Relaxed structures: P4/mmm TiAl(001) on Pm-3m VIr3(111)

10 cells of TiAl(001) on 3 of VIr3(111), with [010] along [10-1]; the film is strained by −0.5% and −4.3% in the plane and +2.6% along its normal. The learned potential PET-MAD placed the film on the substrate, for up to three pairs of terminations. DFT then relaxed up to 6 Å on each side of the interface, with the rest of the substrate held and the rest of the film rigid, and the same atoms of each slab alone.

The interface (30 Al, 54 Ir, 30 Ti and 18 V atoms), relaxed in r2SCAN+rVV10:
132
Lattice="5.3735 0 0 -2.6868 13.9609 0 0 0 38.4" pbc="T T F"
V 2.688 1.549 7.549
Ir 0.002 1.585 7.489
Ir 1.316 3.86 7.489
Ir 4.06 3.859 7.49
V 0.001 6.202 7.549
Ir 2.689 6.239 7.489
Ir -1.371 8.514 7.489
Ir 1.373 8.512 7.49
Ir 0.002 10.893 7.489
V 2.688 10.856 7.549
Ir -1.313 13.166 7.49
Ir 1.316 13.167 7.489
V -0.003 3.103 9.528
V 2.684 7.757 9.528
V -0.003 12.41 9.528
Ir 1.338 0.774 9.624
Ir 4.033 0.774 9.621
Ir 2.687 3.108 9.623
Ir 1.346 5.427 9.621
Ir 4.025 5.428 9.624
Ir 0 7.762 9.623
Ir -1.341 10.081 9.621
Ir 1.338 10.081 9.624
Ir 2.687 12.415 9.623
Ir 2.688 0.005 11.818
Ir 1.345 2.324 11.818
Ir 4.027 2.327 11.818
Ir 0.001 4.659 11.818
Ir -1.342 6.977 11.818
Ir 1.34 6.981 11.818
Ir 2.688 9.312 11.818
Ir -1.347 11.634 11.818
Ir 1.345 11.631 11.818
V 0.005 -0.001 11.872
V 2.692 4.653 11.872
V 0.005 9.307 11.872
V 0.002 6.208 13.94
Ir -0.005 1.54 14.012
V 2.681 1.541 13.957
Ir 1.337 3.87 13.999
Ir 4.032 3.875 13.989
Ir 2.681 6.212 13.986
Ir -1.347 8.535 14.026
Ir 1.348 8.545 14.022
Ir -0.008 10.86 14.035
V 2.685 10.863 13.969
Ir -1.342 13.181 14.026
Ir 1.344 13.173 14.04
Ir 2.707 3.095 16.147
Ir 1.341 5.428 16.146
Ir 4.022 5.454 16.132
Ir 1.334 0.792 16.208
Ir 4.019 0.764 16.223
V 0.039 3.106 16.241
Ir 0.016 7.755 16.205
Ir -1.353 10.07 16.241
Ir 1.334 10.105 16.242
V 2.714 7.748 16.27
Ir 2.719 12.411 16.26
V 0.049 12.402 16.356
V 2.669 4.645 18.208
V 5.313 0.058 18.315
Ir -0.02 4.63 18.313
V -0.036 9.253 18.305
Ir 1.361 2.38 18.423
Ir 4.049 2.37 18.421
Ir -1.324 6.922 18.418
Ir 1.367 6.926 18.42
Ir 2.625 0.055 18.482
Ir 2.638 9.255 18.479
Ir -1.248 11.593 18.512
Ir 1.439 11.682 18.522
Ti 1.033 4.615 20.538
Ti 3.724 4.62 20.547
Ti 0.388 1.801 20.633
Ti 3.084 1.784 20.6
Ti 0.36 7.453 20.604
Ti 3.041 7.45 20.574
Ti 3.401 10.217 20.646
Ti 0.631 12.943 20.64
Ti 0.709 10.225 20.681
Ti -2.038 12.965 20.669
Al 1.91 0.422 22.722
Al 4.59 0.42 22.716
Al 1.991 3.219 22.713
Al 4.675 3.225 22.715
Al -0.702 6.015 22.715
Al 1.987 6.018 22.715
Al -0.773 8.804 22.723
Al 1.924 8.801 22.729
Al -0.704 11.596 22.736
Al 1.985 11.592 22.732
Ti 0.608 1.827 24.782
Ti 3.296 1.823 24.792
Ti 0.634 4.617 24.797
Ti 3.321 4.614 24.779
Ti 0.609 7.408 24.785
Ti 3.296 7.405 24.796
Ti 0.614 10.202 24.786
Ti 3.3 10.198 24.808
Ti -2.081 12.992 24.783
Ti 0.607 12.993 24.809
Al 1.958 0.428 26.853
Al 4.645 0.428 26.853
Al 1.958 3.22 26.853
Al 4.645 3.22 26.853
Al -0.729 6.012 26.853
Al 1.958 6.012 26.853
Al -0.729 8.804 26.853
Al 1.958 8.804 26.853
Al -0.729 11.596 26.853
Al 1.958 11.596 26.853
Ti 0.615 1.823 28.937
Ti 3.301 1.823 28.937
Ti 0.615 4.615 28.937
Ti 3.301 4.615 28.937
Ti 0.615 7.407 28.937
Ti 3.301 7.407 28.937
Ti 0.615 10.2 28.937
Ti 3.301 10.2 28.937
Ti -2.072 12.992 28.937
Ti 0.615 12.992 28.937
Al 1.956 0.428 30.925
Al 4.643 0.428 30.925
Al 1.956 3.22 30.925
Al 4.643 3.22 30.925
Al -0.731 6.013 30.925
Al 1.956 6.013 30.925
Al -0.731 8.805 30.925
Al 1.956 8.805 30.925
Al -0.731 11.597 30.925
Al 1.956 11.597 30.925

The strained slab of P4/mmm TiAl(001) alone (30 Al and 30 Ti atoms), relaxed in r2SCAN+rVV10:
60
Lattice="5.3735 0 0 -2.6868 13.9609 0 0 0 24" pbc="T T F"
Ti 0.627 1.827 6.856
Ti 3.314 1.828 6.855
Ti 0.627 4.62 6.856
Ti 3.314 4.62 6.856
Ti 0.627 7.412 6.856
Ti 3.314 7.412 6.856
Ti 0.627 10.204 6.855
Ti 3.314 10.204 6.856
Ti -2.06 12.996 6.855
Ti 0.627 12.996 6.856
Al 1.971 0.431 8.858
Al 4.657 0.431 8.858
Al 1.971 3.224 8.858
Al 4.657 3.224 8.858
Al -0.716 6.016 8.858
Al 1.971 6.016 8.858
Al -0.716 8.808 8.858
Al 1.971 8.808 8.858
Al -0.716 11.6 8.858
Al 1.971 11.6 8.858
Ti 0.627 1.827 10.963
Ti 3.314 1.828 10.963
Ti 0.627 4.62 10.963
Ti 3.314 4.62 10.963
Ti 0.627 7.412 10.963
Ti 3.314 7.412 10.963
Ti 0.627 10.204 10.963
Ti 3.314 10.204 10.963
Ti -2.059 12.996 10.963
Ti 0.627 12.996 10.963
Al 1.971 0.431 13.015
Al 4.657 0.431 13.015
Al 1.971 3.224 13.015
Al 4.657 3.224 13.015
Al -0.716 6.016 13.015
Al 1.971 6.016 13.015
Al -0.716 8.808 13.015
Al 1.971 8.808 13.015
Al -0.716 11.6 13.015
Al 1.971 11.6 13.015
Ti 0.627 1.827 15.1
Ti 3.314 1.827 15.1
Ti 0.627 4.619 15.1
Ti 3.314 4.619 15.1
Ti 0.627 7.411 15.1
Ti 3.314 7.411 15.1
Ti 0.627 10.204 15.1
Ti 3.314 10.204 15.1
Ti -2.06 12.996 15.1
Ti 0.627 12.996 15.1
Al 1.968 0.432 17.088
Al 4.655 0.432 17.088
Al 1.968 3.224 17.088
Al 4.655 3.224 17.088
Al -0.719 6.016 17.088
Al 1.968 6.016 17.088
Al -0.719 8.809 17.088
Al 1.968 8.809 17.088
Al -0.719 11.601 17.088
Al 1.968 11.601 17.088

The interface (30 Al, 54 Ir, 30 Ti and 18 V atoms), relaxed in r2SCAN+rVV10:
132
Lattice="5.3735 0 0 -2.6868 13.9609 0 0 0 38.4" pbc="T T F"
Ir 0.002 1.585 7.51
Ir 1.316 3.86 7.509
Ir 4.06 3.859 7.511
Ir 2.689 6.239 7.51
Ir -1.371 8.514 7.509
Ir 1.373 8.512 7.511
Ir 0.002 10.893 7.51
Ir -1.313 13.166 7.511
Ir 1.316 13.167 7.509
V 2.688 1.549 7.569
V 0.001 6.202 7.569
V 2.688 10.856 7.569
V -0.003 3.103 9.549
V 2.684 7.757 9.549
V -0.003 12.41 9.549
Ir 1.338 0.774 9.644
Ir 4.033 0.774 9.641
Ir 2.687 3.108 9.643
Ir 1.346 5.427 9.641
Ir 4.025 5.428 9.644
Ir 0 7.762 9.643
Ir -1.341 10.081 9.641
Ir 1.338 10.081 9.644
Ir 2.687 12.415 9.643
Ir 2.688 0.005 11.838
Ir 1.345 2.324 11.839
Ir 4.027 2.327 11.838
Ir 0.001 4.659 11.838
Ir -1.342 6.977 11.839
Ir 1.34 6.981 11.838
Ir 2.688 9.312 11.838
Ir -1.347 11.634 11.838
Ir 1.345 11.631 11.839
V 0.005 -0.001 11.892
V 2.692 4.653 11.892
V 0.005 9.307 11.892
V 2.683 1.552 13.945
Ir -0.008 1.556 14.013
Ir 1.34 3.889 14.021
Ir 4.038 3.897 14.016
V -0.005 6.217 13.961
V 2.68 10.858 13.967
Ir -1.347 13.186 14.013
Ir 1.34 13.179 14.017
Ir 2.68 6.22 14.053
Ir -1.35 8.534 14.059
Ir 1.342 8.539 14.059
Ir -0.011 10.857 14.073
Ir 1.325 0.789 16.17
Ir 4.009 0.765 16.167
Ir 2.718 3.117 16.161
Ir 1.331 5.426 16.228
Ir 4.019 5.439 16.226
Ir 2.697 12.409 16.2
V 0.032 3.127 16.266
Ir 0.002 7.773 16.266
Ir -1.372 10.07 16.292
Ir 1.325 10.085 16.295
V 2.695 7.775 16.387
V 0.01 12.432 16.354
V 5.336 0.05 18.238
Ir 4.098 2.308 18.318
Ir 1.401 2.361 18.317
V 2.649 4.615 18.279
Ir 2.625 0.035 18.407
Ir 1.346 6.958 18.429
Ir 4.025 6.997 18.444
V -0.066 9.309 18.367
Ir -1.345 11.69 18.416
Ir 1.349 11.739 18.417
Ir -0.045 4.643 18.482
Ir 2.6 9.333 18.692
Al 0.281 2.712 20.411
Al 2.99 2.394 20.469
Al -1.555 13.501 20.521
Al 1.126 13.502 20.531
Al 3.814 5.283 20.572
Al 1.14 5.36 20.582
Al 1.013 8.078 20.642
Al 0.956 10.744 20.643
Al 3.687 8.05 20.662
Al -1.716 10.728 20.664
Ti 4.927 1.065 22.612
Ti 2.254 1.019 22.718
Ti 2.271 3.877 22.664
Ti -0.353 6.653 22.747
Ti -0.329 9.42 22.715
Ti -0.363 12.193 22.73
Ti 2.325 12.195 22.701
Ti -0.412 3.894 22.76
Ti 2.332 6.663 22.765
Ti 2.358 9.422 22.755
Al 0.935 2.449 24.758
Al 3.621 2.448 24.756
Al 0.966 5.241 24.791
Al 3.642 5.242 24.792
Al 0.977 8.041 24.803
Al 3.67 8.041 24.804
Al -1.708 10.832 24.792
Al 0.979 10.832 24.791
Al -1.742 13.626 24.766
Al 0.959 13.63 24.764
Ti 2.305 1.058 26.846
Ti 4.992 1.058 26.846
Ti -0.382 3.85 26.846
Ti 2.305 3.85 26.846
Ti -0.382 6.642 26.846
Ti 2.305 6.642 26.846
Ti -0.382 9.434 26.846
Ti 2.305 9.434 26.846
Ti -0.382 12.227 26.846
Ti 2.305 12.227 26.846
Al 0.961 2.456 28.905
Al 3.648 2.456 28.905
Al 0.961 5.248 28.905
Al 3.648 5.248 28.905
Al 0.961 8.041 28.905
Al 3.648 8.041 28.905
Al -1.726 10.833 28.905
Al 0.961 10.833 28.905
Al -1.726 13.625 28.905
Al 0.961 13.625 28.905
Ti 2.301 1.056 30.882
Ti 4.988 1.056 30.882
Ti -0.386 3.848 30.882
Ti 2.301 3.848 30.882
Ti -0.386 6.64 30.882
Ti 2.301 6.64 30.882
Ti -0.386 9.432 30.882
Ti 2.301 9.432 30.882
Ti -0.386 12.224 30.882
Ti 2.301 12.224 30.882

The strained slab of P4/mmm TiAl(001) alone (30 Al and 30 Ti atoms), relaxed in r2SCAN+rVV10:
60
Lattice="5.3735 0 0 -2.6868 13.9609 0 0 0 24" pbc="T T F"
Al 0.923 2.485 6.922
Al 3.61 2.485 6.922
Al 0.922 5.277 6.922
Al 3.61 5.277 6.923
Al 0.922 8.069 6.922
Al 3.61 8.069 6.922
Al -1.763 10.861 6.922
Al 0.922 10.861 6.922
Al -1.764 13.653 6.922
Al 0.922 13.653 6.922
Ti 2.266 1.089 8.88
Ti 4.953 1.089 8.879
Ti -0.421 3.881 8.88
Ti 2.266 3.881 8.88
Ti -0.42 6.673 8.88
Ti 2.266 6.673 8.88
Ti -0.42 9.465 8.88
Ti 2.266 9.465 8.879
Ti -0.421 12.258 8.88
Ti 2.266 12.257 8.879
Al 0.923 2.485 10.993
Al 3.61 2.485 10.993
Al 0.923 5.277 10.993
Al 3.61 5.277 10.993
Al 0.923 8.069 10.993
Al 3.61 8.069 10.993
Al -1.764 10.861 10.993
Al 0.923 10.861 10.993
Al -1.764 13.654 10.993
Al 0.923 13.653 10.993
Ti 2.267 1.089 13.052
Ti 4.954 1.089 13.052
Ti -0.42 3.881 13.052
Ti 2.267 3.881 13.052
Ti -0.42 6.673 13.052
Ti 2.267 6.673 13.052
Ti -0.42 9.465 13.052
Ti 2.267 9.465 13.052
Ti -0.42 12.257 13.052
Ti 2.267 12.257 13.052
Al 0.923 2.487 15.111
Al 3.61 2.487 15.111
Al 0.923 5.279 15.111
Al 3.61 5.279 15.111
Al 0.923 8.071 15.111
Al 3.61 8.071 15.111
Al -1.764 10.863 15.111
Al 0.923 10.863 15.111
Al -1.764 13.655 15.111
Al 0.923 13.655 15.111
Ti 2.263 1.086 17.088
Ti 4.95 1.086 17.088
Ti -0.424 3.878 17.088
Ti 2.263 3.878 17.088
Ti -0.424 6.67 17.088
Ti 2.263 6.67 17.088
Ti -0.424 9.463 17.088
Ti 2.263 9.463 17.088
Ti -0.424 12.255 17.088
Ti 2.263 12.255 17.088
